Relaxed point defects in Ga4SnSe7 (Pc)

Each is one defect in a periodic cell, named by the atoms that it adds and removes. Nearby atoms may have rearranged, and its site needn't be the most stable one. Unless it was free, the lattice is the bulk crystal's, which may come from another functional.

One interstitial Sn atom (Ga16Se28Sn5, charge +3, atomic moments summing to 0.7 μB), loosely relaxed in r2SCAN+rVV10:
49
Lattice="7.5894 -6.6773 -0.0076 7.5894 6.6773 -0.0076 -3.7566 0 12.4916" pbc="T T T"
Ga 7.528 -6.065 0.036
Ga 11.354 0.52 0.018
Ga 9.414 -2.774 0.069
Ga 9.503 3.833 0.133
Sn 5.573 2.61 2.023
Se 3.905 0.389 2.343
Sn 5.569 -4.105 2.373
Se 9.786 -2.718 2.4
Se 11.462 0.368 2.432
Se -0.098 0.476 2.431
Se 7.455 0.502 2.384
Se 9.845 3.936 2.451
Ga 1.931 1.676 2.884
Ga 9.476 1.659 2.987
Se 7.609 -1.687 5.204
Se 5.666 1.657 5.188
Se 7.562 5.004 5.156
Se 5.568 -4.894 5.393
Se 1.939 1.684 5.429
Se 11.415 -1.792 5.473
Se 9.66 1.746 5.481
Se 3.815 -1.904 5.577
Ga 1.916 -0.639 6.21
Ga 5.684 -0.581 6.195
Ga 7.589 2.799 6.188
Ga 5.722 6.229 6.212
Ga 7.483 -3.85 6.341
Ga 9.475 -0.538 6.261
Sn 4.042 2.69 7.096
Se 7.051 2.793 8.493
Se 1.947 -0.499 8.626
Se 5.572 -0.383 8.614
Se -1.927 -0.167 8.65
Se 7.898 -3.842 8.654
Sn 3.841 -2.529 8.741
Se 9.45 -0.119 8.663
Ga -0.085 -1.657 9.231
Ga 7.567 -1.586 9.272
Sn 3.724 4.791 9.329
Se 5.669 -4.987 11.471
Se 5.674 1.662 11.512
Se 0.128 -1.787 11.649
Se 3.671 -1.816 11.654
Se 7.725 -1.75 11.69
Se 1.905 1.787 11.753
Se 9.451 1.873 11.843
Se 3.644 4.91 11.948
Ga -0.014 0.495 12.421
Ga 3.784 0.433 12.456

One interstitial Sn atom (Ga16Se28Sn5, charge +1, atomic moments summing to 0.6 μB), loosely relaxed in r2SCAN+rVV10:
49
Lattice="7.5894 -6.6773 -0.0076 7.5894 6.6773 -0.0076 -3.7566 0 12.4916" pbc="T T T"
Ga 7.532 -6.101 0.047
Ga 11.381 0.52 0.034
Ga 9.433 -2.759 0.063
Ga 9.46 3.868 0.103
Sn 5.625 2.568 2.084
Se 3.903 0.384 2.311
Se 9.768 -2.711 2.4
Se 7.48 0.46 2.364
Se 9.807 3.924 2.426
Sn 5.599 -4.135 2.474
Se 11.463 0.365 2.461
Se -0.078 0.479 2.451
Ga 1.936 1.681 2.882
Ga 9.471 1.657 3.008
Se 7.619 -1.648 5.24
Se 5.569 1.692 5.165
Se 7.484 5.032 5.175
Se 5.56 -4.796 5.449
Se 1.968 1.674 5.363
Se 9.573 1.811 5.488
Se 3.786 -1.889 5.562
Se 11.362 -1.722 5.555
Ga 5.657 -0.522 6.148
Ga 1.869 -0.614 6.166
Ga 7.457 2.813 6.187
Ga 5.645 6.293 6.211
Ga 7.57 -3.85 6.319
Ga 9.48 -0.467 6.304
Sn 3.952 2.263 7.449
Se 6.993 2.774 8.514
Se 8.181 -3.872 8.606
Sn 3.832 -2.556 8.595
Se 1.927 -0.555 8.59
Se 5.611 -0.461 8.582
Se -1.871 -0.042 8.624
Se 9.444 -0.031 8.691
Ga -0.15 -1.653 9.184
Sn 3.783 4.784 9.17
Ga 7.646 -1.632 9.255
Se 5.679 -4.976 11.487
Se 5.698 1.661 11.518
Se 0.115 -1.788 11.62
Se 3.697 -1.815 11.61
Se 7.755 -1.756 11.714
Se 1.937 1.779 11.744
Se 1.885 -4.797 11.885
Se 3.627 4.936 11.94
Ga 3.808 0.415 12.439
Ga 0.01 0.493 12.388

Se in place of one Ga atom (Ga15Se29Sn4, charge +1), loosely relaxed in r2SCAN+rVV10:
48
Lattice="7.5894 -6.6773 -0.0076 7.5894 6.6773 -0.0076 -3.7566 0 12.4916" pbc="T T T"
Ga 9.507 -2.759 0.077
Ga 11.36 0.518 0.05
Ga 9.487 3.826 0.091
Se 9.738 -2.763 2.421
Se 3.858 0.328 2.415
Se 7.513 0.362 2.413
Sn 5.661 2.449 2.431
Se 9.806 3.873 2.428
Se 11.472 0.325 2.461
Se -0.138 0.406 2.518
Sn 5.545 -4.143 2.567
Ga 9.472 1.608 3.029
Ga 1.912 1.652 3.021
Se 7.607 -1.638 5.276
Se 7.598 5.048 5.262
Se 5.586 -4.864 5.425
Se 5.578 1.824 5.37
Se 2.044 1.781 5.477
Se 9.641 1.778 5.474
Se 3.833 -1.799 5.623
Se 11.412 -1.808 5.632
Ga 5.703 -0.413 6.21
Ga 5.701 6.236 6.243
Ga 7.567 -3.849 6.327
Ga 1.939 -0.502 6.269
Ga 9.523 -0.493 6.28
Ga 7.557 2.807 6.284
Sn 3.867 -2.456 8.638
Se 5.658 -0.347 8.642
Se 7.686 2.739 8.636
Sn 3.846 4.174 8.605
Se 7.74 -3.9 8.683
Se -1.936 -0.387 8.679
Se 2.021 -0.373 8.685
Se 9.639 -0.373 8.699
Ga 0.04 -1.665 9.234
Ga 7.623 -1.605 9.252
Se 5.889 -4.886 11.371
Se 5.726 1.635 11.507
Se 3.759 -1.818 11.642
Se 0.193 -1.817 11.697
Se 7.81 -1.727 11.706
Se 3.664 4.662 11.671
Se 1.975 1.786 11.861
Se 1.874 -4.706 11.952
Se 3.794 -6.24 12.461
Ga 3.832 0.413 12.483
Ga 0.081 0.494 12.485

Se in place of one Ga atom (Ga15Se29Sn4, charge +2, atomic moments summing to 0.7 μB), loosely relaxed in r2SCAN+rVV10:
48
Lattice="7.5894 -6.6773 -0.0076 7.5894 6.6773 -0.0076 -3.7566 0 12.4916" pbc="T T T"
Ga 9.523 -2.783 0.04
Se 7.622 -6.258 0.07
Ga 11.394 0.518 0.084
Ga 9.517 3.854 0.155
Se 3.87 0.32 2.335
Se 9.719 -2.797 2.389
Se 7.532 0.343 2.401
Se 11.482 0.315 2.487
Sn 5.678 2.43 2.481
Se 9.866 3.884 2.478
Se -0.149 0.343 2.562
Sn 5.546 -4.161 2.727
Ga 1.929 1.626 3.014
Ga 9.467 1.608 3.039
Se 7.577 5.043 5.236
Se 7.588 -1.657 5.269
Se 5.548 1.79 5.332
Se 5.546 -4.851 5.475
Se 2.016 1.763 5.473
Se 9.603 1.785 5.489
Se 3.814 -1.824 5.609
Se 11.374 -1.842 5.662
Ga 5.674 -0.443 6.198
Ga 5.676 6.212 6.219
Ga 7.556 -3.851 6.346
Ga 1.928 -0.528 6.25
Ga 9.485 -0.494 6.276
Ga 7.505 2.807 6.269
Se 5.634 -0.357 8.636
Se -1.968 -0.327 8.644
Se 7.465 2.764 8.63
Sn 3.848 4.216 8.567
Se 7.842 -3.879 8.725
Sn 3.84 -2.459 8.67
Se 1.989 -0.394 8.663
Se 9.611 -0.325 8.682
Ga -0.01 -1.638 9.216
Ga 7.623 -1.56 9.262
Se 5.983 -4.842 11.211
Se 5.782 1.673 11.531
Se 3.769 -1.82 11.642
Se 0.16 -1.762 11.676
Se 7.815 -1.705 11.715
Se 2.043 -4.912 11.839
Se 2.078 1.819 11.786
Se 3.606 4.762 11.83
Ga 0.14 0.569 12.407
Ga 3.879 0.412 12.469

Se in place of one Sn atom (Ga16Se29Sn3, charge +2), loosely relaxed in r2SCAN+rVV10:
48
Lattice="7.5894 -6.6773 -0.0076 7.5894 6.6773 -0.0076 -3.7566 0 12.4916" pbc="T T T"
Ga 3.758 0.283 0.048
Ga 9.645 -2.883 0.139
Ga 7.645 0.356 0.076
Sn 5.744 -4.113 2.298
Se 9.578 4.295 2.339
Se 10.37 -3.075 2.418
Se -0.074 0.465 2.377
Se 11.412 0.506 2.433
Se 3.82 -0.254 2.506
Se 7.681 0.584 2.549
Se 5.577 1.839 2.561
Ga 1.978 1.477 3.121
Ga 9.682 2.019 3.144
Se 7.631 -1.621 5.211
Se 5.531 1.781 5.235
Se 7.595 5.11 5.248
Se 5.608 -4.801 5.272
Se 11.43 -1.738 5.562
Se 2.051 1.774 5.554
Se 9.629 1.903 5.568
Se 3.811 -1.851 5.713
Ga 5.71 -0.466 6.184
Ga 9.533 -0.461 6.23
Ga 7.482 2.893 6.226
Ga 5.685 6.343 6.177
Ga 7.524 -3.825 6.303
Ga 1.925 -0.503 6.351
Sn 3.982 -2.509 8.623
Se 5.622 -0.281 8.604
Se 9.591 -0.283 8.629
Se -1.966 -0.238 8.615
Se 7.161 2.799 8.555
Sn 3.904 4.273 8.556
Se 7.429 -3.833 8.659
Se 2.009 -0.44 8.75
Ga -0.049 -1.612 9.162
Ga 7.622 -1.539 9.201
Se 5.795 -5.101 11.549
Se 5.674 1.637 11.546
Se 0.212 -1.905 11.616
Se 3.702 4.855 11.588
Se 7.825 -1.727 11.664
Se 9.546 1.817 11.824
Se 3.799 -1.912 11.926
Se 1.9 1.731 12.288
Ga 3.816 -6.258 12.412
Ga 5.688 3.911 12.441
Ga 7.642 0.533 12.474

Se in place of one Sn atom (Ga16Se29Sn3, charge +1, atomic moments summing to 0.7 μB), relaxed in r2SCAN+rVV10:
48
Lattice="7.5894 -6.6773 -0.0076 7.5894 6.6773 -0.0076 -3.7566 0 12.4916" pbc="T T T"
Ga 7.637 0.33 -0.001
Ga 9.426 3.859 0.026
Ga 9.58 -2.865 0.121
Ga 3.754 0.357 0.141
Sn 5.672 -4.142 2.315
Se 10.163 -2.901 2.421
Se 11.477 0.4 2.416
Se -0.084 0.496 2.406
Se 9.505 3.982 2.392
Se 3.698 -0.074 2.519
Se 7.597 0.335 2.487
Se 5.879 2.003 2.496
Ga 1.968 1.576 3.079
Ga 9.577 1.743 3.071
Se 7.635 -1.628 5.242
Se 5.606 1.829 5.181
Se 7.603 5.127 5.25
Se 5.591 -4.796 5.322
Se 2.051 1.811 5.539
Se 9.626 1.849 5.513
Se 11.437 -1.747 5.609
Se 3.806 -1.795 5.676
Ga 5.718 -0.415 6.142
Ga 7.515 2.905 6.235
Ga 5.693 6.34 6.202
Ga 7.533 -3.832 6.311
Ga 1.919 -0.459 6.335
Ga 9.537 -0.466 6.258
Sn 3.961 -2.458 8.581
Se 5.641 -0.266 8.571
Se -1.946 -0.244 8.641
Se 7.329 2.803 8.579
Sn 3.909 4.297 8.644
Se 7.473 -3.84 8.668
Se 2.015 -0.403 8.746
Se 9.608 -0.298 8.658
Ga -0.023 -1.603 9.219
Ga 7.617 -1.545 9.196
Se 5.699 1.61 11.528
Se 5.786 -5.082 11.556
Se 7.798 -1.765 11.641
Se 3.714 4.871 11.618
Se 0.174 -1.846 11.672
Se 3.778 -1.913 11.78
Se 9.539 1.804 11.834
Se 1.943 1.77 12.267
Ga 3.828 -6.245 12.459
Ga 7.655 0.487 12.474

Ga in place of one Se atom (Ga17Se27Sn4, charge +1), relaxed in r2SCAN+rVV10:
48
Lattice="7.5894 -6.6773 -0.0076 7.5894 6.6773 -0.0076 -3.7566 0 12.4916" pbc="T T T"
Ga 3.861 0.555 0.038
Ga 7.595 0.516 0.062
Ga 9.499 3.87 0.081
Ga 9.469 -2.747 0.17
Sn 5.689 -4.166 2.252
Se -0.063 0.393 2.325
Se 3.93 0.285 2.436
Se 11.514 0.383 2.372
Se 9.802 3.915 2.424
Se 9.741 -2.79 2.495
Se 7.578 0.404 2.478
Sn 5.67 2.425 2.616
Ga 1.935 1.586 2.908
Ga 9.553 1.648 3.065
Se 5.504 -4.888 5.14
Se 7.564 -1.772 5.239
Se 7.599 5.014 5.22
Se 2.103 1.736 5.341
Se 5.575 1.693 5.558
Se 9.623 1.687 5.555
Se 3.848 4.814 5.662
Se 3.779 -1.886 5.823
Ga 7.528 -4.096 6.074
Ga 5.676 6.278 6.054
Ga 1.917 -0.482 6.206
Ga 5.742 -0.583 6.339
Ga 9.466 -0.642 6.261
Ga 7.559 2.802 6.324
Se -1.834 0.012 8.519
Ga 0.06 2.188 8.483
Se 1.854 0.05 8.638
Se 9.468 -0.665 8.696
Se 7.723 2.965 8.679
Sn 4.047 4.357 8.726
Se 5.864 -0.668 8.776
Sn 3.663 -2.26 8.906
Ga -0.009 -1.438 9.241
Ga 7.685 -2.203 9.511
Se 5.716 1.666 11.482
Se 5.76 -4.947 11.551
Se 3.805 4.896 11.592
Se 0.18 -1.693 11.653
Se 9.535 1.809 11.732
Se 3.698 -1.753 11.81
Se 7.832 -1.806 11.899
Se 1.976 1.89 11.926
Ga 3.819 -6.208 12.397
Ga 7.641 0.527 12.441

Ga in place of one Se atom (Ga17Se27Sn4, charge +3), loosely relaxed in r2SCAN+rVV10:
48
Lattice="7.5894 -6.6773 -0.0076 7.5894 6.6773 -0.0076 -3.7566 0 12.4916" pbc="T T T"
Ga 3.743 0.52 0.032
Ga 9.414 -2.776 0.108
Ga 9.436 3.853 0.067
Sn 5.548 -4.096 2.131
Se 7.49 0.427 2.322
Se 11.47 0.372 2.349
Se 9.761 -2.724 2.439
Se 3.896 0.353 2.443
Se -0.112 0.48 2.398
Se 9.746 3.918 2.401
Sn 5.649 2.476 2.796
Ga 9.479 1.635 2.92
Ga 1.911 1.668 2.892
Se 7.528 -1.628 5.138
Se 7.548 5.037 5.218
Se 9.612 1.705 5.393
Se 2.07 1.806 5.452
Se 5.392 -4.86 5.635
Ga 7.493 -3.96 5.627
Se 5.566 1.771 5.608
Se 3.714 -1.832 5.714
Se 3.794 4.775 5.727
Ga 9.47 -0.558 6.198
Ga 1.846 -0.474 6.212
Ga 5.668 6.186 6.244
Ga 5.661 -0.548 6.285
Ga 7.625 2.824 6.32
Se 9.499 -0.412 8.648
Se 8.148 2.872 8.634
Sn 3.671 -2.531 8.739
Se 5.81 -0.724 8.693
Se -1.966 -0.445 8.698
Se 1.886 -0.137 8.659
Sn 3.748 4.309 8.717
Ga 0.007 -1.626 9.35
Ga 7.765 -1.939 9.373
Ga 1.508 2.383 9.408
Se 5.726 1.673 11.385
Se 5.709 -4.981 11.5
Se 3.712 4.876 11.644
Se 3.667 -1.801 11.684
Se 0.181 -1.757 11.755
Se 7.789 -1.836 11.803
Se 1.914 1.835 11.83
Se 9.511 1.825 11.809
Ga 3.872 0.461 12.396
Ga 7.606 0.498 12.419
Ga 3.8 -6.226 12.458

Ga in place of one Se atom (Ga17Se27Sn4, charge +5), loosely relaxed in r2SCAN+rVV10:
48
Lattice="7.5894 -6.6773 -0.0076 7.5894 6.6773 -0.0076 -3.7566 0 12.4916" pbc="T T T"
Ga 7.56 0.421 0.032
Ga 11.362 0.435 0.031
Ga 9.521 3.731 0.093
Ga 9.463 -2.802 0.163
Sn 5.568 2.604 1.984
Sn 5.609 -4.117 2.196
Se 3.964 0.324 2.332
Se 11.506 0.337 2.434
Se -0.113 0.39 2.372
Se 7.461 0.499 2.441
Ga 1.936 1.562 2.362
Se 9.854 3.908 2.4
Se 9.817 -2.817 2.509
Ga 9.517 1.631 2.959
Se 7.581 4.991 5.133
Se 5.681 -4.946 5.244
Se 3.891 -1.796 5.253
Se 7.546 -1.635 5.251
Se 5.409 1.686 5.386
Se 9.66 1.702 5.482
Se 3.897 4.857 5.518
Ga 7.56 2.703 6.042
Ga 5.603 -0.573 6.337
Ga 9.489 -0.592 6.28
Ga 5.757 6.265 6.25
Ga 1.99 -1.219 6.357
Ga 7.086 -3.631 6.521
Ga 4.729 3.18 7.229
Se 6.97 2.86 8.39
Se 1.957 -0.534 8.599
Se 7.811 -3.92 8.675
Se 5.532 -0.439 8.74
Se -1.999 -0.152 8.684
Se 9.438 -0.217 8.685
Sn 3.84 -2.587 9.185
Ga -0.136 -1.589 9.24
Sn 3.686 4.676 9.232
Ga 7.542 -1.653 9.334
Se 5.696 1.558 11.499
Se 5.702 -5.048 11.571
Se 0.149 -1.877 11.609
Se 7.752 -1.841 11.741
Se 1.938 1.722 11.713
Se 9.453 1.764 11.765
Se 3.662 4.773 11.832
Se 3.637 -1.897 11.865
Ga 3.741 -6.212 12.447
Ga 0.075 0.392 12.403

Ga in place of one Se atom (Ga17Se27Sn4, charge -1), relaxed in r2SCAN+rVV10:
48
Lattice="7.5894 -6.6773 -0.0076 7.5894 6.6773 -0.0076 -3.7566 0 12.4916" pbc="T T T"
Ga 7.609 0.407 0.021
Ga 9.519 -2.788 0.089
Ga 11.467 0.536 0.126
Ga 9.475 3.887 0.126
Se 3.987 0.284 2.297
Sn 5.642 2.453 2.29
Se 9.913 -2.75 2.385
Se 0.069 0.413 2.377
Se 7.582 0.425 2.441
Sn 5.857 -4.193 2.526
Se 9.728 3.969 2.462
Se 11.552 0.443 2.55
Ga 2.092 1.661 3.065
Ga 9.523 1.706 3.072
Se 7.612 -1.553 5.33
Se 5.244 1.7 5.31
Se 7.574 4.958 5.277
Se 5.914 -4.838 5.368
Ga 2.003 1.58 5.443
Se 11.413 -1.681 5.624
Se 9.437 1.868 5.55
Se 3.911 -2.094 5.777
Ga 5.621 -0.499 6.242
Ga 5.779 6.3 6.192
Ga 2.048 -0.643 6.335
Ga 9.503 -0.408 6.302
Ga 7.216 2.786 6.256
Ga 7.898 -3.737 6.46
Se -1.903 -0.275 8.638
Se 7.028 2.739 8.611
Se 7.256 -3.712 8.749
Sn 4.099 -2.662 8.702
Se 5.547 -0.299 8.683
Se 9.594 -0.253 8.704
Sn 3.923 4.287 8.652
Se 2.039 -0.653 8.777
Ga -0.024 -1.712 9.237
Ga 7.594 -1.447 9.316
Se 5.758 -5.017 11.508
Se 5.77 1.641 11.635
Se 3.774 4.875 11.641
Se 0.177 -1.828 11.678
Se 3.771 -1.83 11.697
Se 7.814 -1.706 11.737
Se 2.009 1.793 11.803
Se 1.978 -4.858 11.871
Ga 0.103 0.471 12.404
Ga 3.855 -6.225 12.462

Ga in place of one Se atom (Ga17Se27Sn4, charge -3), loosely relaxed in r2SCAN+rVV10:
48
Lattice="7.5894 -6.6773 -0.0076 7.5894 6.6773 -0.0076 -3.7566 0 12.4916" pbc="T T T"
Ga 9.485 -2.802 0.039
Ga 3.81 0.47 0.034
Ga 7.63 0.475 0.019
Ga 11.464 0.53 -0.011
Ga 7.604 -6.272 0.153
Ga 9.469 3.927 0.212
Sn 5.6 2.636 2.162
Se 9.898 -2.694 2.327
Se 3.977 0.427 2.429
Se 11.556 0.372 2.409
Se 7.569 0.574 2.43
Se 2.369 -2.74 2.539
Sn 5.774 -4.233 2.635
Se 0.093 0.489 2.557
Ga 9.603 1.675 3.081
Ga 2.071 1.804 3.353
Se 7.455 -1.59 5.242
Se 11.461 -1.714 5.31
Se 7.643 4.999 5.317
Se 5.503 -4.902 5.379
Se 5.603 1.857 5.398
Se 9.658 1.695 5.534
Ga 2.089 1.97 5.745
Se 3.791 -1.84 5.784
Ga 9.468 -0.644 6.213
Ga 5.626 -0.403 6.271
Ga 5.742 6.221 6.254
Ga 7.53 -3.895 6.352
Ga 1.928 -0.306 6.358
Ga 7.615 2.813 6.355
Sn 3.881 3.098 7.354
Se 6.795 -3.775 8.65
Se 9.688 -0.889 8.553
Se -2.011 -0.494 8.632
Sn 3.842 -2.42 8.681
Se 5.566 -0.174 8.677
Se 7.937 2.74 8.685
Se 1.943 -0.323 8.848
Ga 7.503 -1.592 9.143
Ga -0.029 -1.636 9.22
Se 5.711 -5.079 11.561
Se 7.745 -1.726 11.607
Se 5.763 1.722 11.584
Se 0.149 -1.788 11.716
Se 3.732 -1.767 11.72
Se 2.038 -4.911 11.848
Se 1.946 1.814 11.858
Se 3.709 4.851 11.874

Ga in place of one Se atom (Ga17Se27Sn4, charge +2, atomic moments summing to 0.6 μB), relaxed in r2SCAN+rVV10:
48
Lattice="7.5894 -6.6773 -0.0076 7.5894 6.6773 -0.0076 -3.7566 0 12.4916" pbc="T T T"
Ga 7.549 -6.236 -0.008
Ga 3.734 0.497 0.033
Ga 9.438 -2.782 0.116
Ga 9.421 3.837 0.078
Sn 5.537 -4.135 2.16
Se 11.452 0.337 2.338
Se 7.482 0.402 2.344
Se -0.12 0.47 2.425
Se 9.724 3.895 2.413
Se 9.757 -2.728 2.456
Se 3.869 0.35 2.452
Sn 5.646 2.468 2.714
Ga 9.476 1.61 2.942
Ga 1.893 1.673 2.939
Se 7.555 -1.603 5.202
Se 7.567 5.051 5.236
Se 9.605 1.728 5.413
Se 2.066 1.814 5.503
Se 5.564 1.803 5.536
Se 5.417 -4.839 5.554
Se 3.75 -1.818 5.642
Se 3.826 4.833 5.699
Ga 7.503 -3.911 5.754
Ga 1.884 -0.494 6.231
Ga 5.692 6.232 6.249
Ga 5.641 -0.494 6.274
Ga 9.508 -0.53 6.26
Ga 7.598 2.835 6.329
Sn 3.742 -2.487 8.74
Se 5.744 -0.57 8.676
Se 9.494 -0.497 8.678
Se -1.883 -0.263 8.683
Se 1.955 -0.257 8.671
Se 8 2.842 8.657
Sn 3.892 4.324 8.725
Ga 7.628 -2.069 9.209
Ga -0.008 -1.611 9.321
Ga 1.663 2.408 9.297
Se 5.694 1.657 11.413
Se 5.693 -4.996 11.531
Se 0.157 -1.776 11.744
Se 3.67 -1.829 11.693
Se 7.751 -1.849 11.713
Se 3.706 4.873 11.658
Se 1.89 1.811 11.849
Se 9.496 1.798 11.825
Ga 3.831 0.44 12.411
Ga 7.588 0.454 12.397

Ga in place of one Se atom (Ga17Se27Sn4, charge +4, atomic moments summing to 0.7 μB), loosely relaxed in r2SCAN+rVV10:
48
Lattice="7.5894 -6.6773 -0.0076 7.5894 6.6773 -0.0076 -3.7566 0 12.4916" pbc="T T T"
Ga 7.513 -6.198 0.04
Ga 11.373 0.482 0.04
Ga 9.49 -2.775 0.129
Ga 9.495 3.776 0.114
Sn 5.627 2.572 2.016
Sn 5.59 -4.088 2.254
Se 3.973 0.323 2.307
Se 11.525 0.348 2.443
Se 7.498 0.458 2.392
Ga 1.98 1.618 2.355
Se 9.87 3.892 2.421
Se 9.887 -2.765 2.469
Se -0.072 0.473 2.46
Ga 9.523 1.621 2.991
Se 5.542 1.653 5.205
Se 7.557 4.989 5.153
Se 5.658 -4.976 5.298
Se 3.874 -1.797 5.261
Se 7.583 -1.682 5.252
Se 9.65 1.701 5.49
Se 3.851 4.819 5.544
Ga 7.539 2.714 6.083
Ga 5.637 -0.551 6.242
Ga 9.511 -0.592 6.305
Ga 5.697 6.202 6.279
Ga 1.968 -1.207 6.354
Ga 7.072 -3.646 6.546
Ga 4.463 2.822 7.226
Se 6.942 2.795 8.4
Se 1.926 -0.562 8.604
Se 7.786 -3.861 8.711
Se 5.52 -0.406 8.66
Se -2.003 -0.169 8.692
Se 9.449 -0.146 8.694
Sn 3.862 -2.573 9.109
Ga -0.18 -1.658 9.201
Ga 7.558 -1.561 9.299
Sn 3.659 4.624 9.268
Se 5.714 1.605 11.488
Se 5.699 -5.036 11.579
Se 0.13 -1.871 11.593
Se 7.759 -1.782 11.709
Se 1.953 1.73 11.702
Se 3.664 -1.886 11.803
Se 9.487 1.802 11.826
Se 3.637 4.821 11.942
Ga 0.081 0.401 12.377
Ga 3.833 0.426 12.474

Ga in place of one Se atom (Ga17Se27Sn4, charge -2, atomic moments summing to 0.6 μB), loosely relaxed in r2SCAN+rVV10:
48
Lattice="7.5894 -6.6773 -0.0076 7.5894 6.6773 -0.0076 -3.7566 0 12.4916" pbc="T T T"
Ga 9.478 -2.812 0.013
Ga 3.815 0.472 0.021
Ga 7.625 0.476 0.017
Ga 11.445 0.524 0.011
Ga 7.604 -6.295 0.135
Ga 9.466 3.921 0.218
Sn 5.624 2.66 2.113
Se 9.857 -2.668 2.303
Se 11.55 0.373 2.43
Se 3.987 0.452 2.418
Se 7.559 0.594 2.43
Se 2.372 -2.719 2.539
Se 0.103 0.487 2.542
Sn 5.774 -4.228 2.575
Ga 9.598 1.697 3.064
Ga 2.081 1.821 3.248
Se 7.431 -1.541 5.235
Se 11.422 -1.708 5.285
Se 7.701 5.01 5.323
Se 5.566 -4.923 5.398
Se 9.662 1.731 5.519
Se 5.579 1.927 5.487
Ga 1.974 1.902 5.637
Se 3.831 -1.836 5.799
Ga 9.449 -0.585 6.177
Ga 5.773 6.189 6.221
Ga 5.622 -0.346 6.312
Ga 7.524 -3.785 6.377
Ga 2 -0.342 6.406
Ga 7.645 2.835 6.391
Sn 3.732 3.279 7.431
Se 9.673 -0.904 8.521
Se 5.501 5.841 8.578
Se 6.808 -3.79 8.657
Sn 3.865 -2.419 8.722
Se 5.583 -0.169 8.72
Se 8.075 2.683 8.702
Se 1.92 -0.316 8.857
Ga 7.493 -1.6 9.19
Ga 0.022 -1.725 9.261
Se 5.708 -5.096 11.542
Se 7.759 -1.732 11.625
Se 5.76 1.72 11.586
Se 0.162 -1.803 11.745
Se 3.723 -1.772 11.719
Se 1.947 1.818 11.837
Se 2.027 -4.906 11.895
Se 3.708 4.833 11.853

Ga in place of one Sn atom (Ga17Se28Sn3, charge +1), loosely relaxed in r2SCAN+rVV10:
48
Lattice="7.5894 -6.6773 -0.0076 7.5894 6.6773 -0.0076 -3.7566 0 12.4916" pbc="T T T"
Ga 11.45 0.507 0.006
Ga 9.532 -2.825 0.105
Ga 7.706 0.362 0.06
Ga 9.428 3.849 0.076
Ga 3.758 0.418 0.154
Se 5.746 1.859 0.213
Sn 5.745 -4.158 2.381
Se 10.046 -2.845 2.422
Se -0.028 0.447 2.402
Se 11.575 0.393 2.431
Se 9.325 3.83 2.421
Se 7.861 -0.052 2.457
Se 3.71 -0.05 2.55
Ga 5.793 1.182 2.673
Ga 9.568 1.606 3.046
Ga 1.959 1.638 3.089
Se 5.609 1.857 5.074
Se 7.61 5.152 5.237
Se 5.592 -4.806 5.328
Se 7.624 -1.614 5.308
Se 9.634 1.828 5.494
Se 3.81 -1.768 5.637
Se 11.42 -1.748 5.616
Se 2.049 1.841 5.552
Ga 5.693 -0.386 6.154
Ga 7.547 2.92 6.184
Ga 5.685 6.326 6.208
Ga 7.516 -3.83 6.342
Ga 9.539 -0.46 6.304
Ga 1.931 -0.448 6.323
Se 7.252 2.831 8.527
Sn 3.981 -2.432 8.618
Se -1.949 -0.22 8.645
Se 5.621 -0.208 8.57
Se 7.405 -3.803 8.696
Se 2.001 -0.388 8.738
Se 9.603 -0.283 8.697
Sn 3.927 4.304 8.675
Ga -0.031 -1.587 9.231
Ga 7.595 -1.503 9.223
Se 5.743 1.632 11.522
Se 5.799 -5.047 11.553
Se 3.745 4.889 11.618
Se 0.179 -1.801 11.697
Se 3.779 -1.837 11.654
Se 7.786 -1.748 11.662
Se 1.975 -4.847 11.843
Ga 3.843 -6.226 12.45

Ga in place of one Sn atom (Ga17Se28Sn3, charge -1), loosely relaxed in r2SCAN+rVV10:
48
Lattice="7.5894 -6.6773 -0.0076 7.5894 6.6773 -0.0076 -3.7566 0 12.4916" pbc="T T T"
Ga 7.594 -6.276 0.005
Ga 3.872 0.53 0.046
Ga 7.551 0.459 0.022
Ga 9.423 -2.824 0.086
Ga 11.411 0.466 0.054
Ga 9.486 3.839 0.12
Sn 5.715 -4.258 2.432
Se 9.461 -2.806 2.432
Se -0.036 0.329 2.43
Se 3.943 0.387 2.434
Se 7.501 0.401 2.419
Se 11.492 0.306 2.467
Ga 5.724 2.57 2.518
Se 9.835 3.864 2.453
Ga 1.955 1.59 3.005
Ga 9.477 1.594 3.007
Se 7.599 -1.643 5.302
Se 7.594 5.007 5.269
Se 5.591 -4.879 5.401
Se 5.586 1.793 5.399
Se 2.047 1.749 5.484
Se 9.624 1.771 5.492
Se 3.846 -1.821 5.647
Se 3.826 4.858 5.656
Ga 5.695 -0.417 6.25
Ga 5.706 6.235 6.227
Ga 7.567 -3.876 6.311
Ga 1.936 -0.537 6.258
Ga 9.53 -0.505 6.281
Ga 7.53 2.79 6.329
Se 7.716 -3.917 8.663
Sn 3.864 -2.449 8.74
Se 2.032 -0.37 8.673
Se 5.676 -0.367 8.687
Se 9.611 -0.374 8.706
Se -1.916 -0.346 8.667
Se 7.657 2.77 8.687
Sn 3.881 4.222 8.723
Ga 7.626 -1.652 9.303
Ga 0.044 -1.628 9.285
Se 5.731 -5.046 11.551
Se 3.723 -1.8 11.641
Se 5.747 1.623 11.56
Se 0.175 -1.777 11.722
Se 1.969 1.742 11.709
Se 3.75 4.829 11.682
Se 7.775 -1.816 11.753
Se 9.546 1.768 11.88
